Relaxed structures from a DFT study of these cases:
- methoxo(methyl)bis(methylcyclopentadienyl)hafnium adsorbed on a full inhibitor layer of bis(dimethylamino)dimethylsilane (bound by SiMe2(NMe2)2 → SiC6H17N2* + ½ H2; 1.9 per nm²) on bare Ru(0001)
- the reaction Hf(MeCp)2Me(OMe) → C14H19HfO* + H* (by C-H scission; Hf(MeCp)2Me(OMe) = methoxo(methyl)bis(methylcyclopentadienyl)hafnium) at a full inhibitor layer of bis(dimethylamino)dimethylsilane (bound by SiMe2(NMe2)2 → SiC6H17N2* + ½ H2; 1.9 per nm²) on bare Ru(0001)
- the reaction Hf(MeCp)2Me(OMe) → Hf(MeCp)2(OMe)* + Me* (Hf(MeCp)2Me(OMe) = methoxo(methyl)bis(methylcyclopentadienyl)hafnium) at a full inhibitor layer of bis(dimethylamino)dimethylsilane (bound by SiMe2(NMe2)2 → SiC6H17N2* + ½ H2; 1.9 per nm²) on bare Ru(0001)
- the reaction [C6H17N2Si]* + Hf(MeCp)2Me(OMe) → Me* + [C6H17N2Si]Hf(MeCp)2(OMe)* (Hf(MeCp)2Me(OMe) = methoxo(methyl)bis(methylcyclopentadienyl)hafnium) at a full inhibitor layer of bis(dimethylamino)dimethylsilane (bound by SiMe2(NMe2)2 → SiC6H17N2* + ½ H2; 1.9 per nm²) on bare Ru(0001)
- methoxo(methyl)bis(methylcyclopentadienyl)hafnium adsorbed on a full inhibitor layer of bis(dimethylamino)dimethylsilane (bound by SiMe2(NMe2)2 → SiC6H17N2* + ½ H2; 1.9 per nm²), less one molecule per cell, on bare Ru(0001)
- the reaction Hf(MeCp)2Me(OMe) → C14H19HfO* + H* (by C-H scission; Hf(MeCp)2Me(OMe) = methoxo(methyl)bis(methylcyclopentadienyl)hafnium) at a full inhibitor layer of bis(dimethylamino)dimethylsilane (bound by SiMe2(NMe2)2 → SiC6H17N2* + ½ H2; 1.9 per nm²), less one molecule per cell, on bare Ru(0001)

They can include metastable forms and reference structures, such as a clean host or a free molecule. Learned potentials proposed many of the starting structures, and made any amorphous part.

A slab (C32H71HfN6ORu100Si3), relaxed in r2SCAN+rVV10 with the first 50 atoms held:
214
Lattice="13.485 0 0 -6.7425 11.6784 0 0 0 30" pbc="T T F"
Ru 0 1.557 6
Ru 2.697 1.557 6
Ru 5.394 1.557 6
Ru 8.091 1.557 6
Ru 10.788 1.557 6
Ru -1.349 3.893 6
Ru 1.348 3.893 6
Ru 4.045 3.893 6
Ru 6.742 3.893 6
Ru 9.439 3.893 6
Ru -2.697 6.229 6
Ru 0 6.229 6
Ru 2.697 6.229 6
Ru 5.394 6.229 6
Ru 8.091 6.229 6
Ru -4.046 8.564 6
Ru -1.349 8.564 6
Ru 1.348 8.564 6
Ru 4.045 8.564 6
Ru 6.742 8.564 6
Ru -5.394 10.9 6
Ru -2.697 10.9 6
Ru 0 10.9 6
Ru 2.697 10.9 6
Ru 5.394 10.9 6
Ru 1.348 0.779 8.126
Ru 4.045 0.779 8.126
Ru 6.742 0.779 8.126
Ru 9.439 0.779 8.126
Ru 12.136 0.779 8.126
Ru 0 3.114 8.126
Ru 2.697 3.114 8.126
Ru 5.394 3.114 8.126
Ru 8.091 3.114 8.126
Ru 10.788 3.114 8.126
Ru -1.349 5.45 8.126
Ru 1.348 5.45 8.126
Ru 4.045 5.45 8.126
Ru 6.742 5.45 8.126
Ru 9.439 5.45 8.126
Ru -2.697 7.786 8.126
Ru 0 7.786 8.126
Ru 2.697 7.786 8.126
Ru 5.394 7.786 8.126
Ru 8.091 7.786 8.126
Ru -4.046 10.121 8.126
Ru -1.349 10.121 8.126
Ru 1.348 10.121 8.126
Ru 4.045 10.121 8.126
Ru 6.742 10.121 8.126
Ru 2.691 1.555 10.248
Ru 5.394 1.559 10.249
Ru 8.086 1.554 10.239
Ru 9.444 3.891 10.25
Ru 8.086 6.225 10.249
Ru -1.35 8.584 10.213
Ru -5.399 10.907 10.238
Ru 2.698 10.9 10.245
Ru 5.393 10.903 10.248
Ru -0.01 1.562 10.273
Ru 10.801 1.557 10.251
Ru -1.34 3.881 10.25
Ru 1.347 3.888 10.261
Ru 4.059 3.892 10.258
Ru 6.731 3.899 10.271
Ru -2.702 6.228 10.253
Ru 0.004 6.233 10.254
Ru 2.705 6.221 10.25
Ru 5.398 6.219 10.252
Ru -4.049 8.564 10.253
Ru 1.347 8.561 10.261
Ru 4.043 8.566 10.258
Ru 6.742 8.568 10.251
Ru -2.683 10.9 10.254
Ru -0.013 10.896 10.254
Ru 4.042 0.744 12.289
Ru 6.746 0.734 12.288
Ru 1.391 0.771 12.285
Ru 9.4 0.762 12.266
Ru 2.683 3.091 12.274
Ru 8.102 3.104 12.266
Ru 10.741 3.122 12.334
Ru -1.355 5.441 12.276
Ru 1.353 5.476 12.275
Ru 9.441 5.468 12.279
Ru -2.714 7.789 12.322
Ru -0.002 7.789 12.323
Ru 2.684 7.798 12.297
Ru 5.382 7.825 12.277
Ru 8.112 7.819 12.279
Ru -4.09 10.147 12.289
Ru 1.386 10.135 12.306
Ru 4.029 10.086 12.29
Ru 6.761 10.098 12.285
Ru 12.129 0.738 12.374
Ru 0.023 3.134 12.406
Ru 5.407 3.085 12.373
Ru 4.017 5.463 12.352
Ru 6.771 5.483 12.377
Ru -1.349 10.117 12.416
C -1.411 8.654 13.989
H -0.538 7.873 14.125
H -2.364 7.968 14.128
C 10.433 3.088 14.453
C 3.846 5.54 14.502
N 12.097 0.626 14.648
N 5.466 3.033 14.636
H -1.303 5.098 14.565
N 6.765 5.715 14.64
H 5.632 7.537 14.57
H 0.709 0.282 14.728
H 7.546 2.633 14.746
H 3.38 2.769 14.67
N -0.14 3.311 14.728
H 7.397 7.731 14.694
H 9.986 0.364 14.829
H 6.496 1.222 14.818
H 4.322 1.275 14.795
H 9.553 2.517 14.768
H 2.937 5.04 14.846
H 0.446 5.339 14.787
H 8.844 5.949 14.841
H 4.184 10.547 14.762
H 10.322 4.097 14.861
H 3.768 6.575 14.855
H 1.636 10.17 14.874
H -3.664 10.317 14.897
H 6.449 10.529 14.895
C 6.542 7.124 15.027
H 1.463 1.987 15.118
C 4.265 2.324 15.115
H 8.272 4.301 15.113
C -0.408 4.72 15.084
C 6.608 2.262 15.153
Si 11.912 2.333 15.172
Si 5.343 4.753 15.173
C 4.174 11.572 15.16
C 6.53 11.588 15.178
C 8.039 5.344 15.282
H 1.813 3.696 15.359
H 1.582 7.731 15.393
C 1.059 2.923 15.491
Si -1.282 9.122 15.817
H 0.582 11.253 15.803
C 1.183 10.345 15.87
C -3.488 10.666 15.923
H 2.892 0.022 15.978
H 6.453 7.221 16.116
H 4.19 2.347 16.213
H -0.564 4.837 16.167
H 6.643 2.274 16.252
N 0.373 9.229 16.308
N -2.076 10.603 16.254
H 4.196 11.522 16.26
H 6.583 11.664 16.274
H 8.006 5.541 16.363
H -1.774 6.722 16.434
C 1.155 8.005 16.374
H 0.846 2.839 16.566
H -3.17 7.767 16.616
H -4.112 10.063 16.609
H 2.004 10.521 16.58
H 0.547 7.173 16.731
C -2.087 7.714 16.768
H 4.102 9.123 16.947
C 11.812 2.312 17.058
C 5.419 4.712 17.055
H 1.993 8.128 17.071
H 6.737 9.592 17.156
H 10.757 2.227 17.334
H 5.46 5.731 17.449
H -1.324 3.255 17.487
H 6.269 4.164 17.469
H 4.507 4.265 17.461
H 4.609 0.5 17.64
H 12.343 1.504 17.566
C -1.828 11.127 17.59
C 4.754 8.75 17.724
H -1.895 7.792 17.842
C 6.149 8.979 17.823
H -0.769 11.062 17.84
H -5.521 11.27 18.216
H 9.796 0.458 18.319
H -2.394 10.586 18.368
H 0.883 1.253 18.737
H 8.614 7.476 18.742
H 1.993 9.708 18.727
C 4.388 7.887 18.79
C 6.648 8.287 18.945
C 0.817 0.199 19.036
H 3.396 7.515 18.996
H -4.89 9.153 19.271
O 6.243 11.537 19.337
C 3.046 11.599 19.257
C 8.078 8.196 19.367
C 2.485 10.316 19.472
C 5.546 7.626 19.551
Hf 4.998 10.106 19.771
H 1.464 0.057 19.911
H 11.614 1.997 19.915
H 5.598 7.023 20.445
H 8.167 7.864 20.401
C 10.307 0.401 20.489
C 10.941 1.73 20.73
H 10.181 2.512 20.811
C 2.691 9.976 20.823
H 2.405 9.05 21.3
C 3.355 11.063 21.446
H 6.971 9.29 21.647
H 11.516 1.726 21.656
C 5.952 9.672 21.764
H 6.024 10.605 22.334
H 5.41 8.957 22.391
H 3.655 11.108 22.481

A slab (C32H71HfN6ORu100Si3), relaxed in r2SCAN+rVV10 with the first 50 atoms held:
214
Lattice="13.485 0 0 -6.7425 11.6784 0 0 0 30" pbc="T T F"
Ru 0 1.557 6
Ru 2.697 1.557 6
Ru 5.394 1.557 6
Ru 8.091 1.557 6
Ru 10.788 1.557 6
Ru -1.349 3.893 6
Ru 1.348 3.893 6
Ru 4.045 3.893 6
Ru 6.742 3.893 6
Ru 9.439 3.893 6
Ru -2.697 6.229 6
Ru 0 6.229 6
Ru 2.697 6.229 6
Ru 5.394 6.229 6
Ru 8.091 6.229 6
Ru -4.046 8.564 6
Ru -1.349 8.564 6
Ru 1.348 8.564 6
Ru 4.045 8.564 6
Ru 6.742 8.564 6
Ru -5.394 10.9 6
Ru -2.697 10.9 6
Ru 0 10.9 6
Ru 2.697 10.9 6
Ru 5.394 10.9 6
Ru 1.348 0.779 8.126
Ru 4.045 0.779 8.126
Ru 6.742 0.779 8.126
Ru 9.439 0.779 8.126
Ru 12.136 0.779 8.126
Ru 0 3.114 8.126
Ru 2.697 3.114 8.126
Ru 5.394 3.114 8.126
Ru 8.091 3.114 8.126
Ru 10.788 3.114 8.126
Ru -1.349 5.45 8.126
Ru 1.348 5.45 8.126
Ru 4.045 5.45 8.126
Ru 6.742 5.45 8.126
Ru 9.439 5.45 8.126
Ru -2.697 7.786 8.126
Ru 0 7.786 8.126
Ru 2.697 7.786 8.126
Ru 5.394 7.786 8.126
Ru 8.091 7.786 8.126
Ru -4.046 10.121 8.126
Ru -1.349 10.121 8.126
Ru 1.348 10.121 8.126
Ru 4.045 10.121 8.126
Ru 6.742 10.121 8.126
Ru 2.692 1.556 10.248
Ru 5.394 1.559 10.248
Ru 8.087 1.553 10.238
Ru 2.705 6.223 10.249
Ru -1.35 8.584 10.214
Ru -5.4 10.907 10.239
Ru 2.699 10.9 10.244
Ru 5.393 10.904 10.248
Ru -0.01 1.562 10.273
Ru 10.8 1.557 10.251
Ru -1.34 3.881 10.251
Ru 1.346 3.888 10.258
Ru 4.059 3.892 10.259
Ru 6.73 3.9 10.271
Ru 9.443 3.891 10.253
Ru -2.702 6.227 10.251
Ru 0.002 6.233 10.254
Ru 5.399 6.219 10.252
Ru 8.086 6.225 10.251
Ru -4.049 8.564 10.253
Ru 1.348 8.56 10.26
Ru 4.042 8.566 10.26
Ru 6.743 8.568 10.252
Ru -2.683 10.9 10.254
Ru -0.014 10.895 10.252
Ru 4.041 0.75 12.292
Ru 6.745 0.727 12.283
Ru 1.389 0.769 12.285
Ru 9.399 0.763 12.267
Ru 2.689 3.085 12.273
Ru 8.103 3.107 12.266
Ru 10.745 3.129 12.34
Ru -1.354 5.444 12.272
Ru 1.351 5.477 12.274
Ru 4.016 5.457 12.348
Ru 9.44 5.468 12.281
Ru -2.713 7.787 12.322
Ru -0.001 7.789 12.324
Ru 2.683 7.8 12.297
Ru 5.382 7.823 12.281
Ru 8.114 7.821 12.279
Ru -4.091 10.146 12.291
Ru 1.385 10.134 12.303
Ru 4.025 10.088 12.289
Ru 6.761 10.102 12.286
Ru 12.125 0.741 12.377
Ru 0.029 3.133 12.403
Ru 5.403 3.081 12.373
Ru 6.772 5.485 12.382
Ru -1.348 10.115 12.418
C -1.408 8.653 13.992
H -0.534 7.874 14.128
H -2.36 7.965 14.13
C 10.482 3.175 14.468
C 3.813 5.458 14.494
H 5.478 7.493 14.486
H 7.647 2.849 14.595
N 5.54 3.021 14.632
H -1.152 5.115 14.644
N 6.725 5.748 14.65
N 12.049 0.646 14.65
H 6.771 1.327 14.74
N -0.075 3.274 14.719
H 7.227 7.803 14.685
H 0.637 0.187 14.775
H 9.923 0.49 14.785
H 3.492 2.571 14.83
H 9.587 2.647 14.813
H 10.414 4.199 14.848
H 2.936 4.885 14.801
H 0.608 5.273 14.787
H -3.649 10.288 14.841
H 4.047 10.628 14.763
H 4.568 1.167 14.85
H 8.778 6.125 14.892
H 3.657 6.472 14.881
H 6.294 10.494 14.924
H 1.498 1.883 14.976
C 6.397 7.151 14.99
H 1.536 10.441 14.972
C 6.784 2.375 15.067
C -0.257 4.686 15.116
C 4.08 11.659 15.144
C 4.446 2.202 15.192
Si 11.938 2.363 15.173
H 8.315 4.457 15.233
Si 5.336 4.731 15.173
C 6.431 11.547 15.205
C 8.005 5.488 15.342
H 1.708 7.961 15.337
C 1.12 2.793 15.436
H 1.894 3.553 15.363
Si -1.281 9.099 15.827
C -3.53 10.609 15.884
H -3.892 11.644 15.944
C 1.085 10.494 15.981
H 0.414 11.352 16
H 6.244 7.268 16.069
H 6.903 2.403 16.161
H -0.351 4.785 16.208
H 4.072 11.628 16.245
H 4.466 2.208 16.291
C 1.234 8.125 16.32
N 0.362 9.287 16.32
N -2.141 10.532 16.292
H 6.463 11.624 16.301
H 7.923 5.731 16.41
H -1.626 6.669 16.439
H 0.917 2.623 16.503
H -4.194 9.989 16.515
H 0.681 7.223 16.588
H -3.094 7.619 16.579
H 1.894 10.667 16.705
C -2.013 7.638 16.758
H 4.201 9.244 16.985
C 11.857 2.338 17.062
C 5.397 4.689 17.055
H 2.038 8.253 17.057
H 6.848 9.661 17.171
H 10.804 2.269 17.351
H -1.261 3.277 17.486
H 6.239 4.131 17.473
H 4.478 4.248 17.45
H 5.448 5.706 17.453
H 12.385 1.523 17.563
H 4.454 0.362 17.746
C 4.858 8.833 17.738
C -1.974 10.993 17.662
H -1.853 7.734 17.836
C 6.259 9.035 17.824
H -0.93 10.92 17.97
H -5.422 11.381 18.155
H 9.95 0.483 18.43
H -2.581 10.414 18.379
H 8.764 7.609 18.603
H 0.97 1.32 18.798
C 4.494 7.94 18.779
C 6.762 8.298 18.915
H 2.13 9.743 18.864
C 0.963 0.249 19.039
H 3.5 7.573 18.985
C 8.195 8.2 19.327
H -4.814 9.181 19.387
O 6.432 11.52 19.422
C 3.217 11.622 19.367
C 5.659 7.633 19.513
C 2.643 10.347 19.597
H 1.685 0.083 19.849
Hf 5.163 10.109 19.831
H 11.719 2.057 19.92
H 8.293 7.717 20.299
H 5.713 6.998 20.385
C 10.515 0.417 20.585
C 11.172 1.738 20.807
C 2.88 10.004 20.942
H 10.429 2.506 21.04
H 2.597 9.081 21.426
C 3.576 11.082 21.547
H 11.876 1.692 21.639
H 7.11 9.136 21.671
C 6.113 9.567 21.801
H 5.532 8.862 22.405
H 6.233 10.475 22.402
H 3.904 11.122 22.574

A slab (C32H71HfN6ORu100Si3), relaxed in r2SCAN+rVV10 with the first 50 atoms held:
214
Lattice="13.485 0 0 -6.7425 11.6784 0 0 0 30" pbc="T T F"
Ru 0 1.557 6
Ru 2.697 1.557 6
Ru 5.394 1.557 6
Ru 8.091 1.557 6
Ru 10.788 1.557 6
Ru -1.349 3.893 6
Ru 1.348 3.893 6
Ru 4.045 3.893 6
Ru 6.742 3.893 6
Ru 9.439 3.893 6
Ru -2.697 6.229 6
Ru 0 6.229 6
Ru 2.697 6.229 6
Ru 5.394 6.229 6
Ru 8.091 6.229 6
Ru -4.046 8.564 6
Ru -1.349 8.564 6
Ru 1.348 8.564 6
Ru 4.045 8.564 6
Ru 6.742 8.564 6
Ru -5.394 10.9 6
Ru -2.697 10.9 6
Ru 0 10.9 6
Ru 2.697 10.9 6
Ru 5.394 10.9 6
Ru 1.348 0.779 8.126
Ru 4.045 0.779 8.126
Ru 6.742 0.779 8.126
Ru 9.439 0.779 8.126
Ru 12.136 0.779 8.126
Ru 0 3.114 8.126
Ru 2.697 3.114 8.126
Ru 5.394 3.114 8.126
Ru 8.091 3.114 8.126
Ru 10.788 3.114 8.126
Ru -1.349 5.45 8.126
Ru 1.348 5.45 8.126
Ru 4.045 5.45 8.126
Ru 6.742 5.45 8.126
Ru 9.439 5.45 8.126
Ru -2.697 7.786 8.126
Ru 0 7.786 8.126
Ru 2.697 7.786 8.126
Ru 5.394 7.786 8.126
Ru 8.091 7.786 8.126
Ru -4.046 10.121 8.126
Ru -1.349 10.121 8.126
Ru 1.348 10.121 8.126
Ru 4.045 10.121 8.126
Ru 6.742 10.121 8.126
Ru 2.691 1.56 10.243
Ru 8.09 1.551 10.239
Ru 10.799 1.563 10.243
Ru 1.35 3.892 10.249
Ru -2.698 6.243 10.249
Ru 5.401 6.219 10.239
Ru 8.091 6.228 10.246
Ru -4.046 8.558 10.244
Ru -1.361 8.564 10.249
Ru 6.74 8.572 10.238
Ru -5.395 10.906 10.243
Ru 2.691 10.884 10.243
Ru 5.392 10.908 10.248
Ru -0.004 1.569 10.263
Ru 5.399 1.553 10.251
Ru -1.339 3.883 10.26
Ru 4.064 3.891 10.258
Ru 6.733 3.896 10.258
Ru 9.447 3.891 10.251
Ru -0.01 6.232 10.255
Ru 2.707 6.226 10.257
Ru 1.353 8.571 10.258
Ru 4.037 8.569 10.252
Ru -2.692 10.893 10.257
Ru 0.021 10.88 10.276
Ru 6.736 0.748 12.273
Ru 1.381 0.76 12.279
Ru 4.027 0.755 12.283
Ru 9.422 0.782 12.264
Ru 12.133 0.78 12.341
Ru 2.707 3.084 12.266
Ru 8.106 3.122 12.261
Ru 10.762 3.149 12.329
Ru 4.021 5.448 12.328
Ru -1.334 5.482 12.277
Ru 1.342 5.488 12.27
Ru 9.43 5.458 12.273
Ru 0.01 7.775 12.288
Ru 2.682 7.796 12.3
Ru 5.391 7.813 12.271
Ru 8.05 7.787 12.277
Ru -1.359 10.144 12.301
Ru 4.041 10.08 12.28
Ru 6.722 10.117 12.278
Ru -4.062 10.185 12.322
Ru 0.045 3.141 12.402
Ru 5.407 3.06 12.371
Ru 6.765 5.466 12.367
Ru -2.647 7.788 12.498
Ru 1.36 10.094 12.471
H -4.112 8.543 13.22
H 9.804 0.896 14.355
C 3.742 5.211 14.444
H 7.709 2.973 14.455
C 10.595 3.405 14.454
H 5.308 7.27 14.476
N 11.92 0.776 14.562
N 5.603 2.933 14.626
H 2.995 4.429 14.612
N 6.672 5.653 14.632
H 7.03 7.725 14.581
C 0.933 10.389 14.63
H 3.715 10.918 14.611
N 0.045 3.221 14.726
C -2.478 7.784 14.702
H -0.175 10.36 14.689
H 0.418 0.101 14.827
H 4.797 0.991 14.829
H 7.003 1.381 14.766
H 1.528 1.698 14.822
H 10.643 4.454 14.764
H 0.939 5.131 14.831
H -0.823 5.171 14.801
H 5.941 10.518 14.807
H 1.195 11.446 14.777
C 10.565 0.291 14.888
H 9.665 3 14.861
H 3.355 6.107 14.935
H -3.018 6.862 14.931
H -5.156 9.218 14.945
H 3.617 2.291 14.959
C 6.929 2.443 15.013
H 8.644 6.253 14.975
C 6.268 7.031 14.952
H -1.431 7.621 14.96
H 8.407 4.518 15.123
C 4.626 2 15.228
Si 11.976 2.468 15.16
C 0.039 4.626 15.193
Si 5.303 4.617 15.156
H 0.908 7.363 15.151
H 3.526 8.094 15.238
C 6.157 11.533 15.163
C 7.961 5.479 15.332
C 1.181 2.555 15.4
H 2.002 3.263 15.48
C -2.994 8.932 15.498
C -4.304 9.517 15.535
H 4.922 9.028 15.729
H 10.339 0.381 15.956
H 6.172 7.172 16.035
H 7.124 2.563 16.09
C 3.993 8.578 16.1
C 0.95 7.719 16.188
Si 1.442 9.534 16.221
H 4.732 1.963 16.32
H 0.033 4.684 16.29
H 6.11 11.544 16.259
H 0.926 2.244 16.422
H 7.85 5.61 16.415
C -2.22 9.677 16.419
C -4.272 10.664 16.373
H 6.558 0.274 16.644
H -0.033 7.558 16.638
N 3.119 9.561 16.65
H -5.098 11.327 16.569
H 1.667 7.093 16.728
H -1.199 9.479 16.7
H 4.272 7.802 16.835
H -1.915 6.064 16.874
C -2.995 10.747 16.944
C 11.886 2.367 17.045
C 5.302 4.593 17.039
H 10.252 4.889 17.055
H 6.457 9.318 17.159
H 10.85 2.194 17.348
H 4.45 4.007 17.394
H 5.163 5.603 17.43
H 4.661 10.758 17.431
H 12.494 1.589 17.512
H -1.303 3.32 17.49
H 6.203 4.178 17.499
C -2.76 5.77 17.509
C 6.979 0.002 17.61
N 0.699 10.318 17.59
O -3.678 6.8 17.659
C 3.708 10.307 17.731
H -2.66 11.484 17.657
H 7.774 0.732 17.858
Hf -4.065 8.686 17.878
H 3.049 11.115 18.047
C 6.977 9.091 18.076
H 6.875 6.865 18.181
H 6.194 0.128 18.366
H -2.363 5.468 18.488
C 7.179 7.802 18.623
H 3.927 9.676 18.607
H -5.893 11.101 18.829
H -1.526 8.53 18.94
H 1.311 8.766 18.867
C 0.948 9.795 18.922
C 7.57 10.029 18.956
C -2.44 8.908 19.409
H 0.031 9.795 19.516
H 1.698 10.38 19.474
C 7.919 7.926 19.818
H -2.23 9.923 19.758
C -5.322 9.309 20.014
H 8.76 5.979 20.102
H -2.633 8.29 20.291
C 8.365 6.806 20.696
H -4.766 9.732 20.836
H 7.534 6.421 21.293
H 9.143 7.131 21.386

A slab (C32H71HfN6ORu100Si3), relaxed in r2SCAN+rVV10 with the first 50 atoms held:
214
Lattice="13.485 0 0 -6.7425 11.6784 0 0 0 30" pbc="T T F"
Ru 0 1.557 6
Ru 2.697 1.557 6
Ru 5.394 1.557 6
Ru 8.091 1.557 6
Ru 10.788 1.557 6
Ru -1.349 3.893 6
Ru 1.348 3.893 6
Ru 4.045 3.893 6
Ru 6.742 3.893 6
Ru 9.439 3.893 6
Ru -2.697 6.229 6
Ru 0 6.229 6
Ru 2.697 6.229 6
Ru 5.394 6.229 6
Ru 8.091 6.229 6
Ru -4.046 8.564 6
Ru -1.349 8.564 6
Ru 1.348 8.564 6
Ru 4.045 8.564 6
Ru 6.742 8.564 6
Ru -5.394 10.9 6
Ru -2.697 10.9 6
Ru 0 10.9 6
Ru 2.697 10.9 6
Ru 5.394 10.9 6
Ru 1.348 0.779 8.126
Ru 4.045 0.779 8.126
Ru 6.742 0.779 8.126
Ru 9.439 0.779 8.126
Ru 12.136 0.779 8.126
Ru 0 3.114 8.126
Ru 2.697 3.114 8.126
Ru 5.394 3.114 8.126
Ru 8.091 3.114 8.126
Ru 10.788 3.114 8.126
Ru -1.349 5.45 8.126
Ru 1.348 5.45 8.126
Ru 4.045 5.45 8.126
Ru 6.742 5.45 8.126
Ru 9.439 5.45 8.126
Ru -2.697 7.786 8.126
Ru 0 7.786 8.126
Ru 2.697 7.786 8.126
Ru 5.394 7.786 8.126
Ru 8.091 7.786 8.126
Ru -4.046 10.121 8.126
Ru -1.349 10.121 8.126
Ru 1.348 10.121 8.126
Ru 4.045 10.121 8.126
Ru 6.742 10.121 8.126
Ru 5.399 1.553 10.249
Ru 8.086 1.553 10.239
Ru 10.797 1.564 10.241
Ru 1.344 3.89 10.248
Ru -2.696 6.241 10.246
Ru 2.703 6.229 10.248
Ru 5.404 6.221 10.234
Ru 1.355 8.569 10.248
Ru 4.043 8.569 10.248
Ru 6.743 8.57 10.25
Ru 2.697 10.885 10.234
Ru 5.393 10.909 10.247
Ru -0.012 1.567 10.267
Ru 2.691 1.56 10.259
Ru -1.341 3.88 10.259
Ru 4.064 3.893 10.253
Ru 6.734 3.9 10.264
Ru 9.442 3.893 10.253
Ru -0.012 6.23 10.257
Ru 8.087 6.234 10.259
Ru -4.036 8.556 10.251
Ru -1.357 8.564 10.25
Ru -5.394 10.905 10.26
Ru -2.696 10.892 10.273
Ru 0.022 10.883 10.26
Ru 1.351 0.768 12.305
Ru 4.031 0.77 12.3
Ru 6.742 0.752 12.269
Ru 9.42 0.777 12.267
Ru 2.714 3.107 12.276
Ru 8.099 3.122 12.265
Ru 10.753 3.162 12.323
Ru 4.012 5.444 12.302
Ru -1.338 5.481 12.279
Ru 1.335 5.49 12.267
Ru 9.425 5.458 12.274
Ru 0.008 7.755 12.282
Ru 2.678 7.799 12.286
Ru 5.384 7.807 12.277
Ru 8.078 7.819 12.273
Ru -4.076 10.114 12.333
Ru -1.317 10.14 12.317
Ru 4.035 10.082 12.271
Ru 6.72 10.111 12.282
Ru 12.098 0.777 12.354
Ru 0.031 3.138 12.396
Ru 5.413 3.056 12.37
Ru 6.747 5.469 12.376
Ru -2.719 7.814 12.409
Ru 1.341 10.086 12.416
H 2.682 0.021 13.393
H 9.626 1.066 14.308
C 10.57 3.514 14.436
H 2.975 4.123 14.442
C 3.605 5.027 14.354
H 5.075 7.147 14.399
H -0.644 10.084 14.408
C 0.454 10.344 14.397
H 7.691 3.209 14.536
N 11.735 0.816 14.576
N 5.61 2.911 14.642
H 6.746 7.741 14.616
C -2.999 7.878 14.594
H 3.436 11.048 14.62
H 0.481 11.425 14.609
N 0.01 3.176 14.735
H 10.685 4.566 14.727
N 6.535 5.646 14.667
H -3.697 7.051 14.729
H 7.193 1.535 14.786
H 1.396 1.564 14.841
H -0.775 5.158 14.826
H 0.166 0.016 14.877
C 10.341 0.421 14.867
H 4.964 0.915 14.877
H 9.621 3.177 14.861
H 8.532 4.948 14.862
H 0.978 5.044 14.874
H 3.067 5.823 14.876
C 6.019 6.996 14.946
H 0.308 7.345 14.89
H -2.021 7.551 14.948
H 3.082 7.988 14.909
H 5.608 10.518 14.889
H 3.675 2.104 14.959
H 7.865 9.303 14.963
C 6.974 2.568 15.058
Si 5.18 4.566 15.137
C 4.705 1.913 15.248
Si 11.896 2.508 15.152
C 0.058 4.573 15.224
C 5.891 11.524 15.217
C 1.104 2.446 15.412
C 7.796 5.502 15.438
H 4.499 8.895 15.396
C -3.43 9.074 15.354
H 1.97 3.1 15.491
C -4.737 9.637 15.488
H 8.206 6.49 15.644
C 3.56 8.469 15.772
H 10.086 0.554 15.927
C 0.465 7.684 15.923
H 5.821 7.139 16.013
Si 1.025 9.472 15.972
H 7.118 2.68 16.144
C -2.589 9.859 16.184
H 4.793 1.917 16.342
H 0.039 4.618 16.322
N 2.718 9.476 16.326
C -4.655 10.811 16.294
H 5.837 11.574 16.312
H 0.829 2.157 16.435
H 7.643 5.003 16.4
H 1.209 7.02 16.373
H -1.558 9.655 16.42
H -0.473 7.556 16.47
H 3.815 7.69 16.513
H 6.44 0.332 16.627
H -2.462 5.847 16.607
H -5.465 11.461 16.567
C -3.328 10.942 16.724
H 6.205 9.047 16.911
C 11.778 2.441 17.038
C 5.056 4.574 17.018
H 4.292 10.543 17.217
H 10.751 2.201 17.328
H 4.146 4.04 17.306
H 3.794 0.026 17.384
H 4.949 5.593 17.401
N 0.347 10.193 17.402
H 12.432 1.726 17.543
H -1.494 3.428 17.455
C 3.319 10.111 17.474
H 5.889 4.108 17.552
C -2.84 5.974 17.63
C 0.023 11.585 17.574
H 9.877 5.205 17.802
H 7.051 6.655 17.843
O -3.343 7.247 17.824
C 6.703 8.863 17.849
H 7.617 0.509 17.946
Hf -4.275 8.933 17.851
H 2.687 10.913 17.854
H 5.951 0.037 18.297
H -2.011 5.779 18.324
C 7.137 7.608 18.342
H 3.502 9.398 18.294
H 1.047 8.524 18.471
C 0.564 9.486 18.655
H 6.85 10.902 18.736
C 7.039 9.841 18.81
H -2.059 10.163 19.102
H -0.374 9.291 19.182
H 1.215 10.052 19.335
C -3.064 9.95 19.463
C 7.739 7.803 19.608
H -3.492 10.902 19.796
H 8.545 5.841 19.898
C 7.681 9.187 19.886
H -2.972 9.311 20.349
C 8.337 6.744 20.474
H -5.413 9.663 20.771
H 9.275 7.077 20.923
H 7.659 6.473 21.288
